Relaxed crystal structures

MnPtO3 (Imm2), relaxed in r2SCAN:
{"group": "Imm2", "cell": {"a": 7.062, "b": 8.625, "c": 7.174}, "sites": [["Mn", "2a", 0, 0, 0], ["Mn", "2a", 0, 0, 0.4524], ["Mn", "2b", 0, 0.5, 0.4544], ["Mn", "2b", 0, 0.5, 0.9563], ["Pt", "8e", 0.2487, 0.2483, 0.7044], ["O", "4c", 0.1795, 0, 0.2584], ["O", "4c", 0.1885, 0, 0.6322], ["O", "4d", 0, 0.3472, 0.7591], ["O", "4d", 0, 0.3477, 0.1516], ["O", "8e", 0.226, 0.3532, 0.4547]]}

Cu3Mn4ThO12 (Im-3), relaxed in r2SCAN+U:
{"group": "Im-3", "cell": {"a": 7.362}, "sites": [["Th", "2a", 0, 0, 0], ["Cu", "6b", 0, 0.5, 0.5], ["Mn", "8c", 0.25, 0.25, 0.25], ["O", "24g", 0, 0.1766, 0.2986]]}
